Relaxed structures: In0.375Ga0.625As0.0625Sb0.9375/InAs0.9375Sb0.0625 on InAs0.9375Sb0.0625(001)

Each layer is strained to the substrate's lattice, and an alloy is one quasirandom cell.

Bulk In0.375Ga0.625As0.0625Sb0.9375, strained in its (001) plane (1 As, 10 Ga, 6 In and 15 Sb atoms), relaxed in r2SCAN+rVV10:
32
Lattice="8.6465 0 0 0 8.6465 0 0 0 12.7175" pbc="T T T"
Ga 4.371 4.325 0.743
In 4.365 0.002 0.754
In 8.595 4.335 0.766
In 8.583 8.634 0.772
Sb 2.272 4.351 2.283
Sb 2.162 8.621 2.409
Sb 6.364 4.344 2.476
Sb 6.456 8.628 2.596
In 2.197 2.205 4.016
Ga 6.438 2.198 4.033
In 2.293 6.443 4.113
Ga 6.352 6.451 4.124
Sb 8.559 2.268 5.586
Sb 8.56 6.384 5.587
Sb 4.404 2.158 5.698
As 4.415 6.476 5.7
Ga 4.359 4.414 7.127
Ga 4.365 8.544 7.128
In 8.628 0.001 7.198
Ga 8.618 4.329 7.201
Sb 2.182 4.342 8.668
Sb 6.469 4.341 8.715
Sb 2.287 8.628 8.767
Sb 6.376 8.629 8.813
Ga 2.214 2.193 10.251
Ga 6.437 2.193 10.255
Ga 2.199 6.453 10.277
Ga 6.456 6.453 10.281
Sb 8.634 2.16 11.726
Sb 8.636 6.486 11.733
Sb 4.34 2.258 11.841
Sb 4.342 6.391 11.843

A superlattice of the two layers (25 As, 13 Ga, 35 In and 23 Sb atoms), relaxed in r2SCAN:
96
Lattice="8.6465 0 0 0 8.6465 0 0 0 37.4232" pbc="T T T"
Ga 4.377 4.327 0.748
In 4.371 0.002 0.788
In 8.586 4.369 0.853
In 8.573 8.6 0.851
Sb 2.292 4.365 2.316
Sb 2.173 8.611 2.449
Sb 6.341 4.353 2.526
Sb 6.442 8.622 2.655
In 2.203 2.209 4.033
Ga 6.428 2.201 4.07
In 2.305 6.442 4.156
Ga 6.342 6.45 4.173
Sb 8.563 2.269 5.604
Sb 8.564 6.384 5.616
Sb 4.397 2.157 5.731
As 4.415 6.476 5.752
In 8.636 0.006 7.22
Ga 8.625 4.326 7.222
Ga 4.361 4.409 7.162
Ga 4.37 8.547 7.167
Sb 2.183 4.339 8.693
Sb 6.476 4.336 8.736
Sb 2.29 8.63 8.797
Sb 6.385 8.633 8.84
Ga 2.22 2.197 10.277
Ga 6.445 2.197 10.282
Ga 6.454 6.45 10.296
Ga 2.202 6.45 10.296
Sb 8.642 2.161 11.747
Sb 8.637 6.483 11.74
Sb 4.344 2.269 11.865
Sb 4.343 6.381 11.864
In 4.359 0.004 13.475
Ga 4.371 4.324 13.504
In 8.598 4.339 13.492
In 8.579 8.628 13.493
Sb 2.257 4.354 15.033
Sb 2.157 8.617 15.123
Sb 6.387 4.343 15.216
Sb 6.453 8.626 15.305
In 2.16 2.189 16.743
Ga 6.458 2.184 16.755
In 2.282 6.458 16.849
Ga 6.366 6.462 16.847
Sb 8.546 2.191 18.346
Sb 8.555 6.455 18.33
Sb 4.4 2.162 18.365
As 4.425 6.478 18.378
In 4.361 4.404 20.005
In 4.361 8.559 19.998
In 8.612 8.636 20.045
In 8.61 4.334 20.104
As 2.189 4.347 21.52
As 2.178 8.62 21.499
As 6.456 4.346 21.603
As 6.47 8.621 21.579
In 2.197 2.155 23.006
In 6.45 2.154 23.062
In 2.162 6.489 23.067
In 6.483 6.49 23.123
As 0.014 2.16 24.496
As 4.308 2.158 24.592
As 0.013 6.486 24.598
As 4.308 6.488 24.609
In 0.006 0.039 26.056
In 4.316 0.003 26.115
In 0.006 4.284 26.056
In 4.316 4.32 26.113
As 2.136 0.027 27.598
As 6.508 0.026 27.59
As 2.136 4.297 27.601
As 6.509 4.297 27.594
In 2.065 6.488 29.061
In 6.579 6.488 29.064
In 2.152 2.159 29.153
In 6.493 2.159 29.155
As 0.004 2.151 30.679
As 4.319 2.159 30.662
As 0.003 6.497 30.681
Sb 4.318 6.488 30.668
In 0.011 0.006 32.225
In 0.01 4.319 32.179
In 4.312 0.096 32.28
In 4.31 4.228 32.269
As 6.492 0.026 33.748
As 6.508 4.298 33.706
As 2.156 0.026 33.795
As 2.134 4.299 33.753
In 6.465 6.467 35.196
In 2.139 2.181 35.327
In 6.508 2.181 35.262
In 2.181 6.467 35.264
As 8.613 6.485 36.709
As 8.614 2.162 36.827
As 4.355 2.258 36.792
As 4.358 6.394 36.779
